Relaxed point defects in WNb38O40 (P4)

Each is one defect in a periodic cell, named by the atoms that it adds and removes. Nearby atoms may have rearranged, and its site needn't be the most stable one. Unless it was free, the lattice is the bulk crystal's, which may come from another functional.

One O vacancy (Nb76O79W2), relaxed in r2SCAN:
157
Lattice="0 0 8.4629 15.2058 0 0 15.2058 15.2058 16.9258" pbc="T T T"
O 0 0 0.044
Nb 7.603 0 0.041
O 13.482 1.147 2.144
O 16.353 1.724 2.144
O 7.603 0 2.158
O 10.514 0.587 2.16
Nb 5.851 1.173 2.173
W 0 0 2.425
Nb 7.603 0 4.273
O 2.934 0.587 4.273
Nb 10.509 0.569 4.273
Nb 13.505 1.131 4.273
Nb 16.337 1.701 4.273
O 8.768 1.757 4.273
Nb 4.117 2.332 4.273
Nb 7.018 2.928 4.273
O 14.618 2.934 4.273
Nb 9.935 3.512 4.273
W 0 0 6.122
O 7.603 0 6.388
O 10.514 0.587 6.386
O 13.482 1.147 6.402
Nb 5.852 1.173 6.373
O 16.353 1.724 6.402
O 4.104 2.35 6.386
Nb 11.707 2.331 6.411
O 7.024 2.924 6.388
O 9.95 3.501 6.391
Nb 17.537 3.499 6.411
O 12.856 4.104 6.386
Nb 8.196 4.677 6.388
O 15.793 4.692 6.386
O 18.707 5.256 6.391
O 2.921 0.583 8.505
Nb 10.536 0.583 8.504
Nb 13.285 1.283 8.505
O 8.777 1.75 8.505
Nb 16.488 1.921 8.505
Nb 4.074 2.341 8.504
Nb 7.025 2.925 8.504
O 14.623 2.921 8.505
Nb 9.944 3.504 8.505
O 5.266 4.09 8.504
Nb 12.865 4.074 8.504
Nb 15.789 4.67 8.504
O 11.115 5.266 8.504
Nb 18.71 5.262 8.505
Nb 6.426 5.851 8.505
Nb 9.355 6.426 8.505
O 16.955 6.429 8.505
Nb 12.28 7.025 8.504
O 7.603 7.603 8.505
Nb 15.206 7.603 8.504
O 4.104 2.35 10.622
Nb 11.707 2.331 10.599
O 7.024 2.924 10.62
O 9.949 3.501 10.619
Nb 17.537 3.499 10.599
O 12.856 4.104 10.622
Nb 8.196 4.678 10.622
O 15.793 4.692 10.623
O 18.707 5.256 10.619
O 6.436 5.844 10.621
Nb 14.033 5.851 10.636
O 9.361 6.436 10.621
O 12.281 7.024 10.62
Nb 19.883 7.01 10.622
O 15.206 7.603 10.621
Nb 10.528 8.196 10.622
O 18.13 8.182 10.62
O 21.05 8.77 10.621
Nb 16.379 9.354 10.636
O 23.976 9.361 10.621
O 5.267 4.098 12.736
Nb 12.874 4.117 12.736
Nb 15.775 4.696 12.736
O 11.108 5.267 12.736
Nb 18.718 5.271 12.736
Nb 6.431 5.853 12.736
Nb 9.353 6.431 12.736
O 16.963 6.437 12.736
Nb 12.277 7.018 12.736
O 7.603 7.603 12.736
Nb 15.206 7.603 12.736
Nb 18.134 8.188 12.736
O 13.449 8.768 12.736
Nb 21.058 8.775 12.736
Nb 23.981 9.353 12.736
Nb 11.694 9.935 12.736
O 19.304 9.939 12.736
Nb 14.636 10.509 12.736
Nb 17.537 11.089 12.736
O 25.144 11.108 12.736
Nb 14.033 5.852 14.836
Nb 16.379 9.354 14.836
O 14.619 10.514 14.849
O 17.556 11.102 14.849
O 26.307 12.856 14.849
O 6.436 5.844 14.851
O 9.361 6.436 14.851
O 12.281 7.024 14.851
Nb 19.883 7.01 14.85
O 15.206 7.603 14.851
Nb 10.528 8.196 14.85
O 18.13 8.182 14.851
O 21.05 8.77 14.851
O 23.976 9.361 14.851
O 11.705 9.95 14.854
Nb 22.216 10.528 14.85
Nb 12.875 11.707 14.873
O 20.462 11.705 14.854
O 23.387 12.281 14.851
Nb 18.705 12.875 14.873
Nb 18.131 8.18 16.967
O 13.456 8.777 16.967
Nb 21.057 8.78 16.968
Nb 23.986 9.355 16.968
Nb 11.702 9.944 16.968
O 19.296 9.94 16.967
Nb 14.623 10.536 16.967
Nb 17.547 11.131 16.967
O 25.145 11.115 16.967
Nb 20.468 11.702 16.968
O 15.789 12.285 16.967
Nb 23.386 12.28 16.967
Nb 26.337 12.865 16.967
Nb 13.923 13.285 16.967
O 21.635 13.456 16.967
Nb 17.127 13.923 16.967
Nb 19.875 14.623 16.967
O 27.491 14.623 16.967
O 11.705 9.949 19.082
O 14.619 10.514 19.086
Nb 22.216 10.528 19.085
O 17.556 11.102 19.085
Nb 12.875 11.707 19.062
O 20.462 11.705 19.082
O 23.387 12.281 19.083
Nb 18.704 12.875 19.062
O 26.307 12.856 19.085
O 14.059 13.482 19.07
Nb 24.56 14.033 19.099
O 16.93 14.059 19.07
O 19.898 14.619 19.086
Nb 20.476 11.694 21.199
O 15.793 12.272 21.199
Nb 23.394 12.277 21.199
Nb 26.294 12.874 21.199
O 21.643 13.449 21.199
Nb 14.074 13.505 21.199
Nb 16.907 14.074 21.199
Nb 19.902 14.636 21.199
O 27.478 14.618 21.199
O 14.059 13.482 23.328
Nb 24.56 14.033 23.299
O 16.93 14.059 23.328
O 19.898 14.619 23.312
